Relaxed structures from a DFT study of Al substituting for Ru at the asymmetric 52.2° grain boundary (3 -4 0)/(2 -11 10) (Σ75) in CsCl-type RuAl

They can include metastable forms and reference structures, such as a clean host or a free molecule. Learned potentials proposed many of the starting structures, and made any amorphous part.

A form of the boundary (Al159Ru151), relaxed in r2SCAN:
310
Lattice="8.9491 0 0.0079 -2.983 14.9152 -0.0046 1.729 2.0547 31.4902" pbc="T T T"
Ru -1.492 7.458 0
Ru 1.494 7.458 0.005
Al 0.001 5.368 0.284
Al 2.987 5.36 0.262
Al 5.977 5.369 0.282
Ru 1.495 3.28 0.604
Ru 4.487 3.288 0.603
Ru 7.468 3.29 0.607
Al -0.005 1.2 0.925
Al 2.987 1.197 0.916
Al 5.993 1.196 0.902
Ru -1.501 14.008 1.172
Ru 1.496 14.016 1.165
Ru 4.488 14.004 1.155
Al -0.008 11.934 1.508
Al 2.963 11.929 1.504
Al 5.969 11.927 1.508
Ru -1.506 9.85 1.825
Ru 1.469 9.854 1.82
Ru 4.467 9.856 1.811
Al -0.011 7.748 2.064
Al 5.94 7.748 2.066
Al 2.983 7.761 2.067
Ru 1.508 5.657 2.369
Ru 4.453 5.65 2.359
Ru 7.464 5.66 2.384
Al 0.016 3.584 2.734
Al 2.983 3.572 2.716
Al 5.998 3.588 2.725
Ru 1.495 1.489 2.992
Ru 4.519 1.51 2.964
Ru 7.481 1.493 3.014
Al -0.014 14.309 3.197
Al 3.032 14.304 3.186
Al 5.984 14.298 3.239
Ru -1.492 12.219 3.63
Ru 1.471 12.236 3.644
Ru 4.454 12.228 3.596
Al 2.96 10.18 3.916
Al 5.927 10.172 3.938
Al -0.043 10.16 3.952
Ru 1.471 8.068 4.116
Ru 7.421 8.059 4.131
Ru 4.433 8.076 4.155
Al 0.077 5.951 4.433
Al 5.889 5.971 4.381
Al 2.964 5.963 4.472
Ru 4.5 3.886 4.824
Ru 1.521 3.865 4.858
Ru 7.492 3.89 4.875
Al 3.057 1.802 4.985
Al 0.028 1.823 5.115
Al 6.021 1.826 5.102
Ru 1.544 14.589 5.199
Ru -1.43 14.599 5.334
Ru 4.522 14.585 5.318
Al 2.963 12.524 5.739
Al 5.929 12.516 5.664
Al -0.033 12.509 5.801
Al -0.062 8.315 6.084
Al 5.931 8.412 6.113
Al 2.89 8.457 6.103
Ru 1.386 10.463 6.103
Ru 4.377 10.531 6.113
Ru -1.571 10.484 6.217
Ru 7.383 6.209 6.367
Ru 1.516 6.305 6.629
Ru 4.459 6.347 6.602
Al 3.072 4.232 6.886
Al 0.097 4.129 7.007
Al 5.947 4.175 6.954
Al 0.199 14.922 7.14
Ru 1.724 2.068 7.193
Ru 4.519 2.091 7.236
Al 3.036 14.88 7.154
Al 6.059 14.982 7.19
Ru 7.524 2.09 7.347
Al -0.263 6.589 8.278
Ru 1.039 8.727 8.288
Ru 5.017 9.497 8.348
Al 2.611 10.734 8.334
Al 5.971 6.993 8.362
Al 3.193 7.487 8.403
Ru -0.01 11.324 8.365
Ru 4.062 12.815 8.385
Al 7.523 9.236 8.474
Al 6.414 11.769 8.557
Ru -1.235 14.014 8.89
Al 1.436 13.344 9.008
Ru 5.749 0.646 9.376
Al 3.249 1.264 9.441
Ru 0.738 1.962 9.403
Ru 4.86 3.367 9.472
Al 5.182 14.841 9.484
Al 7.281 2.625 9.785
Al 2.356 3.975 9.807
Ru -0.085 4.644 9.786
Ru 4.042 5.934 10.009
Al 6.464 5.29 10.217
Al 1.423 6.792 10.287
Ru 7.821 7.498 10.303
Ru 2.928 8.886 10.404
Al 5.343 8.203 10.579
Al 0.403 9.633 10.577
Ru 6.861 10.292 10.63
Al 4.411 10.963 10.608
Ru 1.953 11.648 10.723
Al -0.567 12.354 10.854
Ru 5.863 13.014 11.001
Al 3.364 13.721 11.128
Ru 0.86 14.45 11.223
Al -1.636 15.144 11.297
Ru 7.793 0.942 11.616
Al 5.291 1.676 11.621
Ru 2.827 2.324 11.651
Al 0.381 3.031 11.802
Ru 6.851 3.693 11.975
Al 4.359 4.375 12.023
Ru 1.891 5.103 12.055
Al 8.372 5.792 12.181
Ru 5.858 6.486 12.334
Al 3.385 7.184 12.326
Ru 0.896 7.909 12.477
Al 7.348 8.608 12.585
Ru 4.85 9.319 12.699
Al 2.377 9.985 12.702
Ru -0.1 10.694 12.81
Al 6.371 11.377 12.939
Ru 3.879 12.045 12.993
Al 1.4 12.742 13.069
Ru -1.104 13.456 13.202
Al 5.368 14.099 13.352
Ru 2.86 14.84 13.441
Al 0.368 15.545 13.53
Ru 0.872 1.314 13.647
Al 7.327 2.035 13.865
Ru 4.835 2.718 13.894
Al 2.353 3.417 13.959
Ru 8.83 4.116 14.089
Al 6.338 4.81 14.226
Ru 3.849 5.504 14.269
Al 1.374 6.202 14.346
Ru 7.84 6.896 14.465
Al 5.351 7.593 14.582
Ru 2.871 8.289 14.627
Al 0.379 8.994 14.742
Ru 6.845 9.682 14.85
Al 4.357 10.381 14.959
Ru 1.877 11.067 14.999
Al -0.609 11.762 15.11
Ru 5.861 12.452 15.238
Al 3.378 13.135 15.301
Ru 0.887 13.839 15.377
Al -1.601 14.548 15.525
Ru 4.859 15.229 15.649
Al 2.37 15.94 15.74
Ru 2.864 1.737 15.84
Al 9.324 2.417 15.964
Ru 6.836 3.127 16.112
Al 4.345 3.83 16.188
Ru 1.862 4.514 16.25
Al 8.331 5.204 16.379
Ru 5.845 5.898 16.49
Al 3.365 6.585 16.53
Ru 0.878 7.284 16.639
Al 7.344 7.972 16.747
Ru 4.852 8.676 16.862
Al 2.372 9.373 16.907
Ru -0.117 10.069 17.024
Al 6.348 10.764 17.143
Ru 3.874 11.462 17.219
Al 1.385 12.156 17.262
Ru -1.108 12.85 17.4
Al 5.369 13.549 17.53
Ru 2.888 14.248 17.595
Al 0.396 14.93 17.624
Ru 6.851 15.652 17.842
Al 7.355 1.421 17.959
Ru 4.863 2.126 18.048
Al 2.355 2.867 18.137
Ru 8.827 3.51 18.287
Al 6.323 4.224 18.42
Ru 3.843 4.921 18.496
Al 1.352 5.589 18.55
Ru 7.823 6.272 18.679
Al 5.346 6.981 18.787
Ru 2.872 7.646 18.79
Al 0.375 8.358 18.904
Ru 6.827 9.057 19.012
Al 4.337 9.782 19.162
Ru 1.865 10.479 19.155
Al -0.649 11.174 19.308
Ru 5.832 11.862 19.434
Al 3.364 12.591 19.465
Ru 0.872 13.273 19.513
Al 7.342 13.935 19.687
Ru 4.896 14.642 19.838
Al 2.432 15.29 19.868
Ru -0.07 16.024 19.873
Al 9.359 1.822 20.192
Ru 6.863 2.516 20.266
Al 4.358 3.245 20.361
Ru 1.86 3.952 20.488
Al 8.29 4.612 20.635
Ru 5.77 5.318 20.766
Al 3.312 6.003 20.881
Ru 0.861 6.674 20.858
Al 7.32 7.332 20.912
Al 2.38 8.763 20.91
Ru 4.795 8.08 21.085
Ru -0.098 9.468 21.186
Al 6.299 10.174 21.202
Al 1.259 11.675 21.272
Ru 3.681 11.031 21.48
Ru 7.808 12.322 21.702
Al 5.367 12.99 21.682
Al 0.441 14.341 21.704
Al 2.54 2.125 22.005
Ru 2.863 13.599 22.017
Al 4.474 15.702 22.048
Ru 6.985 15.004 22.086
Ru 1.974 16.319 22.113
Al 6.287 3.622 22.481
Ru 8.958 2.952 22.599
Al 1.309 5.197 22.932
Al 0.2 7.73 23.015
Ru 3.661 4.151 23.104
Ru 7.733 5.642 23.124
Ru 2.706 7.469 23.141
Al 4.53 9.478 23.086
Al 1.752 9.972 23.127
Al 5.112 6.231 23.155
Ru 6.684 8.238 23.201
Al 7.986 10.377 23.211
Ru 0.199 14.876 24.142
Al 1.664 1.984 24.299
Al 7.524 2.044 24.349
Al 4.687 2.086 24.335
Ru 3.204 14.875 24.253
Ru 5.999 14.897 24.296
Al 1.776 12.791 24.535
Al 7.626 12.837 24.482
Al 4.651 12.733 24.603
Ru 3.264 10.619 24.887
Ru 6.207 10.661 24.86
Ru 0.34 10.757 25.122
Ru 9.294 6.481 25.272
Ru 3.345 6.435 25.376
Ru 6.337 6.502 25.386
Al 4.833 8.509 25.386
Al 1.792 8.553 25.376
Al 7.785 8.651 25.405
Al 7.756 4.456 25.688
Al 1.794 4.45 25.825
Al 4.759 4.442 25.75
Ru 3.201 2.381 26.171
Ru 9.152 2.366 26.155
Ru 6.178 2.377 26.29
Al 1.702 15.14 26.387
Al 7.695 15.143 26.374
Al 4.666 15.164 26.504
Ru 0.23 13.076 26.614
Ru 6.202 13.1 26.631
Ru 3.222 13.079 26.665
Al 4.759 11.003 27.017
Al 1.834 10.995 27.108
Al 7.645 11.014 27.056
Ru 3.29 8.89 27.334
Ru 0.302 8.907 27.358
Ru 6.252 8.898 27.373
Al 7.766 6.805 27.537
Al 1.795 6.793 27.551
Al 4.762 6.786 27.573
Ru 6.252 4.729 27.844
Ru 3.269 4.737 27.893
Ru 9.215 4.747 27.859
Al 1.739 2.668 28.25
Al 4.691 2.662 28.303
Al 7.736 2.657 28.292
Ru 0.241 15.473 28.475
Ru 3.204 15.456 28.525
Ru 6.228 15.477 28.497
Al 1.725 13.378 28.764
Al 4.74 13.394 28.773
Al 7.707 13.381 28.755
Ru 0.259 11.306 29.104
Ru 3.27 11.316 29.13
Ru 6.215 11.309 29.119
Al 1.783 9.218 29.423
Al 4.74 9.205 29.422
Al 7.734 9.218 29.425
Ru 3.256 7.109 29.678
Ru 6.254 7.112 29.669
Ru 9.228 7.116 29.664
Al 1.754 5.039 29.981
Al 4.76 5.037 29.985
Al 7.731 5.032 29.981
Ru 6.227 2.95 30.324
Ru 3.235 2.962 30.334
Ru 9.224 2.958 30.317
Al 1.73 15.769 30.587
Al 4.736 15.769 30.573
Al 7.728 15.766 30.564
Ru 0.255 13.676 30.882
Ru 3.235 13.678 30.886
Ru 6.228 13.686 30.885
Al 1.745 11.597 31.206
Al 4.735 11.606 31.227
Al 7.721 11.598 31.205
Ru 6.229 9.508 31.484

A form of the boundary (Al159Ru151), relaxed in r2SCAN:
310
Lattice="8.9491 0 0.0001 -2.983 14.9152 0.0164 1.5212 1.7087 31.5342" pbc="T T T"
Al 2.979 5.359 0.24
Al -0.008 5.367 0.266
Al 5.986 5.367 0.273
Ru 1.492 3.285 0.62
Ru 4.483 3.289 0.618
Ru 7.467 3.293 0.628
Al -0.005 1.205 0.935
Al 2.983 1.2 0.925
Al 5.993 1.202 0.911
Ru -1.502 14.009 1.169
Ru 1.499 14.02 1.159
Ru 4.49 14.011 1.151
Al -0.011 11.929 1.482
Al 2.976 11.928 1.48
Al 5.968 11.924 1.481
Ru -1.508 9.846 1.844
Ru 1.47 9.853 1.82
Ru 4.475 9.854 1.83
Al 5.949 7.749 2.077
Al -0.016 7.753 2.074
Al 2.976 7.763 2.069
Ru 4.445 5.646 2.33
Ru 1.495 5.65 2.339
Ru 7.465 5.658 2.382
Al 2.986 3.571 2.737
Al 5.991 3.586 2.746
Al 0.009 3.581 2.759
Ru 1.496 1.494 3.009
Ru 4.516 1.509 2.979
Ru 7.478 1.498 3.034
Al -0.013 14.305 3.195
Al 3.041 14.298 3.191
Al 5.985 14.302 3.239
Ru -1.503 12.209 3.602
Ru 1.487 12.236 3.581
Ru 4.473 12.222 3.582
Al 2.956 10.188 3.924
Al -0.038 10.161 3.953
Al 5.943 10.171 3.98
Ru 1.468 8.075 4.132
Ru 7.418 8.048 4.181
Ru 4.429 8.082 4.167
Al 5.859 5.971 4.312
Al 0.111 5.951 4.401
Al 2.923 5.958 4.39
Ru 1.525 3.877 4.878
Ru 4.509 3.896 4.872
Ru 7.472 3.915 4.926
Al 3.052 1.812 5.014
Al 0.03 1.834 5.128
Al 6.021 1.818 5.132
Ru 1.547 14.599 5.199
Ru -1.433 14.598 5.331
Ru 4.537 14.583 5.329
Al -0.015 12.524 5.625
Al 2.968 12.531 5.677
Al 5.96 12.509 5.658
Al -0.033 8.333 6.108
Al 2.889 8.48 6.125
Ru 1.41 10.516 6.083
Ru 4.391 10.54 6.101
Al 5.889 8.438 6.173
Ru 7.357 6.19 6.273
Ru -1.538 10.48 6.419
Ru 4.383 6.296 6.465
Ru 1.501 6.328 6.672
Al 3.048 4.207 6.945
Al 0.098 4.117 7.012
Al 5.955 4.135 7.088
Al 0.178 14.89 7.135
Ru 1.711 2.067 7.231
Al 3.038 14.845 7.158
Al 6.105 14.975 7.219
Ru 4.507 2.061 7.276
Ru 7.54 2.06 7.363
Al -0.412 6.515 8.293
Ru 5.848 6.836 8.269
Al 2.657 10.501 8.296
Al -0.015 11.256 8.295
Al 3.174 7.461 8.439
Ru 0.857 8.777 8.379
Ru 4.917 9.513 8.401
Ru 3.857 12.665 8.427
Al 7.305 8.958 8.548
Al 6.21 11.682 8.656
Ru -1.188 13.736 8.827
Al 1.413 13.377 9.051
Ru 5.69 0.56 9.388
Ru 0.659 1.745 9.423
Al 3.182 1.123 9.48
Ru 4.725 3.269 9.53
Al 5.091 14.646 9.469
Ru -0.176 4.5 9.746
Al 7.199 2.514 9.789
Al 2.226 3.793 9.828
Al 6.335 5.235 10.119
Ru 3.829 5.791 10.084
Al 1.335 6.658 10.302
Ru 7.791 7.346 10.397
Al 5.259 7.996 10.499
Ru 2.81 8.74 10.474
Ru 1.741 11.452 10.582
Al 0.268 9.388 10.746
Ru 6.743 10.13 10.697
Al 4.266 10.82 10.656
Al -0.725 12.241 10.973
Ru 5.741 12.851 10.997
Al 3.239 13.565 11.138
Ru 0.755 14.297 11.252
Al -1.736 14.957 11.304
Ru 7.699 0.788 11.602
Al 5.193 1.532 11.649
Ru 2.711 2.16 11.681
Al 0.26 2.877 11.798
Ru 6.723 3.576 11.941
Al 4.236 4.23 12.055
Ru 1.77 4.944 12.081
Al 8.262 5.619 12.197
Ru 5.752 6.329 12.342
Al 3.283 7.024 12.365
Ru 0.806 7.725 12.554
Al 7.236 8.444 12.631
Ru 4.738 9.142 12.687
Al 2.26 9.84 12.74
Ru -0.226 10.55 12.859
Al 6.229 11.231 12.976
Ru 3.733 11.9 12.997
Al 1.273 12.591 13.088
Ru -1.229 13.315 13.25
Al 5.238 13.954 13.356
Ru 2.743 14.69 13.458
Al 0.257 15.392 13.563
Ru 0.755 1.159 13.66
Al 7.205 1.889 13.846
Ru 4.72 2.569 13.915
Al 2.24 3.262 13.986
Ru 8.716 3.95 14.098
Al 6.229 4.647 14.229
Ru 3.745 5.353 14.302
Al 1.27 6.017 14.394
Ru 7.728 6.731 14.482
Al 5.238 7.442 14.587
Ru 2.755 8.134 14.664
Al 0.257 8.843 14.782
Ru 6.724 9.53 14.878
Al 4.239 10.228 14.948
Ru 1.756 10.918 15.03
Al -0.739 11.622 15.15
Ru 5.725 12.312 15.251
Al 3.25 12.989 15.316
Ru 0.764 13.69 15.413
Al -1.726 14.402 15.56
Ru 4.737 15.083 15.661
Al 5.235 0.872 15.766
Ru 2.75 1.576 15.871
Al 9.213 2.256 15.972
Ru 6.724 2.969 16.119
Al 4.237 3.67 16.216
Ru 1.763 4.346 16.282
Al 8.227 5.037 16.382
Ru 5.731 5.741 16.502
Al 3.248 6.431 16.585
Ru 0.764 7.129 16.654
Al 7.231 7.815 16.75
Ru 4.732 8.524 16.868
Al 2.249 9.217 16.945
Ru -0.24 9.927 17.051
Al 6.218 10.642 17.139
Ru 3.742 11.306 17.231
Al 1.259 12.011 17.303
Ru -1.228 12.709 17.435
Al 5.248 13.397 17.547
Ru 2.768 14.09 17.617
Al 0.282 14.77 17.686
Ru 6.732 15.499 17.872
Al 7.23 1.267 17.969
Ru 4.745 1.968 18.075
Al 2.25 2.705 18.177
Ru 8.716 3.344 18.282
Al 6.214 4.068 18.445
Ru 3.755 4.759 18.536
Al 1.259 5.428 18.556
Ru 7.714 6.109 18.674
Al 5.228 6.819 18.792
Ru 2.75 7.517 18.846
Al 0.252 8.215 18.902
Ru 6.682 8.934 18.978
Al 4.204 9.634 19.167
Ru 1.736 10.33 19.19
Al -0.774 11.04 19.335
Ru 5.717 11.715 19.451
Al 3.251 12.429 19.477
Ru 0.764 13.082 19.591
Al 7.227 13.782 19.735
Ru 4.777 14.499 19.851
Al 2.295 15.127 19.884
Ru -0.211 15.87 19.93
Al 9.223 1.701 20.228
Ru 6.733 2.362 20.28
Al 4.249 3.094 20.395
Ru 1.747 3.808 20.535
Al 8.212 4.418 20.559
Ru 0.745 6.529 20.836
Al 7.219 7.27 20.787
Al 3.222 5.839 20.876
Ru 5.746 5.207 20.951
Al 2.229 8.662 21.034
Ru 4.677 7.919 21.058
Ru -0.304 9.313 21.136
Al 6.152 10.001 21.23
Ru 3.658 10.868 21.448
Al 1.153 11.424 21.413
Al 5.262 12.865 21.704
Al 0.288 14.145 21.744
Ru 7.663 12.159 21.786
Ru 2.763 13.39 22.002
Al 2.397 2.013 22.063
Ru 6.829 14.913 22.109
Al 4.306 15.535 22.053
Ru 1.798 16.099 22.144
Al 6.075 3.282 22.482
Ru 8.676 2.922 22.706
Al 1.278 4.977 22.876
Al 0.183 7.701 22.984
Ru 3.63 3.993 23.105
Ru 2.571 7.146 23.131
Al 4.314 9.198 23.094
Al 7.502 5.403 23.237
Al 4.831 6.158 23.236
Ru 6.631 7.881 23.153
Al 7.9 10.144 23.24
Ru 1.64 9.822 23.264
Ru -0.053 14.599 24.169
Al 1.383 1.684 24.313
Ru 2.98 14.598 24.256
Ru 5.777 14.592 24.302
Al 4.449 1.814 24.374
Al 7.31 1.768 24.398
Al 1.533 12.524 24.444
Al 7.389 12.541 24.521
Al 4.44 12.452 24.588
Ru 5.987 10.33 24.861
Ru 9.026 6.178 25.114
Ru 3.105 10.362 25.068
Ru 0.13 10.469 25.259
Ru 3.097 6.118 25.431
Ru 6.077 6.142 25.45
Al 1.599 8.22 25.359
Al 4.599 8.179 25.408
Al 7.52 8.326 25.425
Al 1.528 4.15 25.875
Al 4.519 4.127 25.855
Al 7.502 4.135 25.908
Ru 2.951 2.076 26.204
Ru 8.92 2.061 26.202
Ru 5.941 2.06 26.333
Al 1.466 14.841 26.401
Al 7.458 14.824 26.404
Al 4.435 14.847 26.519
Ru 0.015 12.743 26.606
Ru 2.979 12.763 26.66
Ru 5.962 12.782 26.654
Al 4.565 10.701 27.142
Al 7.377 10.708 27.132
Al 1.629 10.688 27.22
Ru 0.069 8.61 27.352
Ru 3.058 8.577 27.365
Ru 6.019 8.584 27.4
Al 1.545 6.488 27.552
Al 4.531 6.471 27.608
Al 7.525 6.498 27.579
Ru 8.991 4.45 27.931
Ru 3.014 4.437 27.951
Ru 6.001 4.423 27.951
Al 1.503 2.357 28.293
Al 4.447 2.361 28.342
Al 7.501 2.354 28.337
Ru 0.009 15.161 28.498
Ru 5.992 15.164 28.523
Ru 2.971 15.15 28.553
Al 1.496 13.072 28.787
Al 4.501 13.088 28.795
Al 7.479 13.078 28.774
Ru 0.022 11.001 29.15
Ru 3.043 11.013 29.202
Ru 5.993 11.009 29.193
Al 1.539 8.91 29.455
Al 4.512 8.896 29.463
Al 7.504 8.906 29.458
Ru 3.013 6.805 29.702
Ru 6.018 6.806 29.713
Ru 8.996 6.813 29.688
Al 1.52 4.735 30.051
Al 4.512 4.731 30.052
Al 7.498 4.73 30.051
Ru 2.998 2.648 30.382
Ru 5.989 2.639 30.374
Ru 8.989 2.649 30.363
Al 1.495 15.457 30.621
Al 4.504 15.458 30.608
Al 7.492 15.454 30.597
Ru 0.021 13.366 30.905
Ru 3.005 13.369 30.914
Ru 5.996 13.374 30.913
Al 1.501 11.292 31.259
Al 4.509 11.3 31.293
Al 7.496 11.292 31.267
Ru 0.03 9.166 31.534
Ru 3.012 9.169 31.533
Ru 5.997 9.199 31.533

A form of the boundary (Al159Ru151), relaxed in r2SCAN:
310
Lattice="8.9491 0 0.0066 -2.983 14.9152 -0.0079 2.4473 0.4376 31.5039" pbc="T T T"
Ru 4.506 7.445 0.001
Ru -1.492 7.458 0
Ru 1.484 7.458 -0.003
Al -0.01 5.358 0.241
Al 2.985 5.356 0.218
Al 5.974 5.356 0.236
Ru 4.473 3.273 0.547
Ru 1.488 3.275 0.555
Ru 7.456 3.275 0.558
Al -0.016 1.189 0.894
Al 2.983 1.189 0.901
Al 5.971 1.19 0.897
Ru -1.497 14.012 1.199
Ru 1.493 14.012 1.188
Ru 4.47 14.012 1.187
Al -0.007 11.939 1.555
Al 2.987 11.936 1.564
Al 5.971 11.938 1.557
Ru -1.487 9.858 1.859
Ru 1.488 9.858 1.859
Ru 4.487 9.856 1.852
Al 0.001 7.751 2.074
Al 2.992 7.757 2.051
Al 5.978 7.754 2.079
Ru 4.47 5.646 2.306
Ru 1.512 5.654 2.305
Ru 7.456 5.65 2.333
Al 2.988 3.56 2.643
Al -0.012 3.577 2.662
Al 5.959 3.569 2.655
Ru 1.464 1.492 2.969
Ru 4.476 1.484 2.982
Ru 7.444 1.495 3.004
Al -0.014 14.317 3.25
Al 2.983 14.306 3.266
Al 5.941 14.314 3.261
Ru -1.488 12.238 3.684
Ru 1.472 12.237 3.665
Ru 4.489 12.239 3.666
Al -0.014 10.17 4
Al 3.005 10.195 3.985
Al 5.991 10.167 3.994
Ru 1.536 8.085 4.12
Ru 4.467 8.074 4.133
Ru 7.476 8.062 4.159
Al 0.055 5.957 4.33
Al 5.915 5.957 4.348
Al 3.027 5.955 4.374
Ru 1.504 3.89 4.726
Ru 4.465 3.851 4.756
Ru 7.433 3.883 4.767
Al 2.934 1.795 5.015
Al 5.948 1.814 5.102
Al 8.931 1.823 5.095
Ru -1.528 14.61 5.322
Ru 1.446 14.62 5.326
Ru 4.453 14.616 5.358
Al -0.011 12.517 5.846
Al 2.948 12.531 5.754
Al 6.009 12.517 5.838
Al 0.072 8.314 6.112
Al 5.959 8.308 6.12
Ru 1.495 10.469 6.111
Ru 4.527 10.468 6.12
Al 3.027 8.428 6.231
Ru -1.473 10.358 6.333
Ru 7.478 6.183 6.353
Ru 1.547 6.282 6.416
Ru 4.523 6.246 6.517
Al 0.027 4.088 6.771
Al 2.976 4.247 6.809
Al 5.89 4.107 6.875
Al 5.868 0.12 7.22
Ru 1.538 2.184 7.235
Al -0.104 14.9 7.24
Ru 4.299 2.142 7.273
Ru 7.396 2.137 7.344
Al 5.941 14.993 7.28
Ru 4.356 12.901 7.842
Ru -1.476 12.983 8.031
Ru 1.555 13.028 8.132
Al 0.058 6.204 8.25
Al 3.026 10.641 8.152
Al 3.112 6.859 8.344
Al 0.18 10.947 8.307
Al 6.113 6.424 8.356
Ru 1.288 8.595 8.367
Al 7.627 8.604 8.424
Ru 4.991 8.737 8.434
Al 6.012 11.017 8.429
Ru 1.343 0.973 9.418
Al 3.833 0.346 9.53
Ru 5.39 2.407 9.476
Ru 0.351 3.877 9.525
Ru 3.3 14.633 9.525
Al 5.763 13.912 9.568
Al 2.851 3.137 9.659
Al 7.865 1.761 9.753
Ru 4.341 5.263 9.815
Al 6.832 4.467 10.047
Ru 8.098 6.764 10.307
Al 1.689 5.98 10.369
Ru 3.124 8.085 10.473
Ru 2.102 10.898 10.5
Al 5.6 7.455 10.631
Ru 7.063 9.566 10.607
Al 0.631 8.811 10.741
Al 4.585 10.113 10.761
Al -0.268 11.602 11.015
Ru 6.235 12.133 11.068
Al 3.801 12.872 11.242
Ru 1.379 13.549 11.186
Al -1.153 14.265 11.378
Ru 3.27 1.492 11.62
Ru 5.283 15.039 11.62
Al 5.748 0.858 11.696
Al 0.819 2.225 11.697
Ru 7.271 2.895 11.9
Al 4.765 3.582 11.86
Ru 2.283 4.258 11.981
Al 8.74 4.966 12.12
Ru 6.225 5.664 12.261
Al 3.72 6.351 12.299
Ru 1.204 7.086 12.531
Al 7.64 7.833 12.597
Al 2.656 9.208 12.718
Ru 5.134 8.491 12.761
Ru 0.192 9.898 12.885
Al 6.682 10.549 13.037
Ru 4.2 11.227 13.049
Al 1.738 11.933 13.125
Ru -0.742 12.648 13.271
Al 5.725 13.294 13.403
Ru 3.242 14.02 13.488
Al 0.773 14.723 13.513
Ru 1.265 0.514 13.646
Al 7.699 1.219 13.841
Ru 5.222 1.935 13.87
Al 2.746 2.601 13.917
Ru 9.223 3.285 14.026
Al 6.727 3.998 14.179
Ru 4.232 4.678 14.199
Al 1.756 5.355 14.323
Ru 8.203 6.081 14.426
Al 5.711 6.754 14.573
Ru 3.214 7.483 14.617
Al 0.714 8.197 14.784
Ru 7.174 8.862 14.89
Al 4.693 9.58 15.032
Ru 2.212 10.262 15.032
Al -0.278 10.955 15.198
Ru 6.194 11.655 15.286
Al 3.716 12.321 15.356
Ru 1.227 13.034 15.42
Al -1.255 13.743 15.56
Ru 5.207 14.425 15.683
Al 2.727 15.128 15.743
Ru 3.23 0.916 15.82
Al 9.692 1.598 15.942
Ru 7.21 2.307 16.082
Al 4.721 3.02 16.146
Ru 2.242 3.685 16.216
Al 8.715 4.386 16.305
Ru 6.225 5.078 16.47
Al 3.744 5.761 16.47
Ru 1.263 6.479 16.612
Al 7.723 7.143 16.718
Ru 5.222 7.857 16.885
Al 2.726 8.587 16.929
Ru 0.234 9.259 17.076
Al 6.681 9.986 17.179
Ru 4.204 10.663 17.303
Al 1.709 11.343 17.323
Ru -0.786 12.056 17.476
Al 5.691 12.74 17.585
Ru 3.214 13.406 17.632
Al 0.737 14.122 17.661
Ru 7.172 14.827 17.857
Al 7.664 0.618 17.989
Ru 5.195 1.321 18.014
Al 2.712 2.047 18.099
Ru 9.178 2.692 18.231
Al 6.698 3.408 18.377
Ru 4.236 4.114 18.453
Al 1.755 4.792 18.465
Ru 8.244 5.443 18.617
Ru 3.303 6.85 18.741
Al 5.781 6.133 18.784
Al 0.796 7.508 18.905
Ru 7.232 8.254 18.971
Al 4.717 8.989 19.204
Ru 2.211 9.677 19.241
Al -0.304 10.375 19.382
Ru 6.153 11.083 19.521
Al 3.672 11.759 19.642
Ru 1.166 12.446 19.602
Al 7.618 13.115 19.805
Al 2.689 14.482 19.806
Ru 3.154 0.302 19.883
Ru 5.167 13.849 19.882
Al 9.59 1.076 20.124
Ru 7.057 1.792 20.316
Al 4.636 2.469 20.261
Ru 2.201 3.208 20.434
Al 8.705 3.739 20.487
Al 3.851 5.228 20.741
Al 7.805 6.529 20.761
Ru 1.374 5.775 20.895
Al 2.836 7.886 20.871
Ru 6.335 4.443 21.003
Ru 5.313 7.256 21.029
Al 6.748 9.361 21.133
Ru 0.338 8.576 21.195
Al 1.605 10.874 21.455
Ru 4.095 10.078 21.688
Al 0.571 13.58 21.749
Al 5.585 12.204 21.843
Al 2.674 1.429 21.934
Ru 5.136 0.708 21.977
Ru 8.085 11.463 21.978
Ru 3.047 12.933 22.026
Al 4.604 14.995 21.972
Ru 7.094 14.367 22.085
Al 2.425 4.324 23.073
Ru 3.446 6.604 23.068
Al 0.81 6.736 23.078
Ru 7.149 6.745 23.135
Al 2.324 8.917 23.147
Al 8.257 4.393 23.195
Al 5.324 8.482 23.158
Al 8.379 9.137 23.252
Ru 6.882 2.312 23.37
Al 5.41 4.7 23.351
Ru 9.913 2.358 23.471
Ru 4.081 2.44 23.66
Al 2.495 0.347 24.223
Ru 1.04 13.204 24.158
Ru 4.138 13.199 24.229
Al 8.541 0.441 24.263
Ru 6.899 13.157 24.267
Al 2.569 15.221 24.282
Al 2.546 11.234 24.627
Al 5.461 11.094 24.693
Al 8.41 11.252 24.731
Ru 3.913 9.094 24.986
Ru 6.89 9.059 25.086
Ru 0.959 9.158 25.149
Ru 9.91 4.982 25.169
Al 5.41 6.913 25.271
Ru 3.91 4.872 25.383
Ru 6.941 4.872 25.391
Al 2.478 7.033 25.382
Al 8.365 7.027 25.39
Al 2.427 2.824 25.664
Al 5.489 2.81 25.749
Al 8.448 2.824 25.656
Ru 3.984 0.725 26.144
Ru 6.991 0.72 26.176
Ru 9.965 0.731 26.18
Al -0.495 13.517 26.407
Al 2.489 13.527 26.4
Al 5.503 13.545 26.487
Ru 1.004 11.457 26.735
Ru 3.972 11.49 26.747
Ru 6.933 11.45 26.776
Al 5.41 9.386 27.129
Al 2.522 9.384 27.154
Al 8.382 9.383 27.172
Ru 0.961 7.279 27.344
Ru 3.97 7.266 27.37
Ru 6.9 7.256 27.382
Al 5.431 5.146 27.517
Al 2.445 5.174 27.509
Al 8.451 5.171 27.502
Ru 3.947 3.102 27.837
Ru 6.965 3.104 27.837
Ru 9.925 3.103 27.818
Al 2.496 1.027 28.242
Al 5.454 1.035 28.236
Al 8.45 1.023 28.253
Ru 0.992 13.845 28.498
Ru 6.973 13.849 28.533
Ru 3.96 13.857 28.52
Al 2.478 11.771 28.848
Al 8.448 11.764 28.84
Al 5.449 11.781 28.859
Ru 0.981 9.69 29.169
Ru 3.966 9.695 29.196
Ru 6.925 9.687 29.197
Al 2.458 7.587 29.423
Al 8.435 7.59 29.428
Al 5.445 7.584 29.451
Ru 6.949 5.483 29.643
Ru 9.924 5.483 29.643
Ru 3.949 5.485 29.65
Al 2.466 3.402 29.945
Al 5.449 3.405 29.938
Al 8.443 3.402 29.948
Ru 3.967 1.329 30.315
Ru 6.944 1.329 30.314
Ru 9.933 1.328 30.304
Al 2.465 14.151 30.605
Al 5.454 14.152 30.601
Al 8.453 14.152 30.608
Ru 0.981 12.066 30.944
Ru 6.949 12.066 30.947
Ru 3.964 12.068 30.956
Al 2.463 9.984 31.267
Al 5.451 9.985 31.284
Al 8.447 9.983 31.261
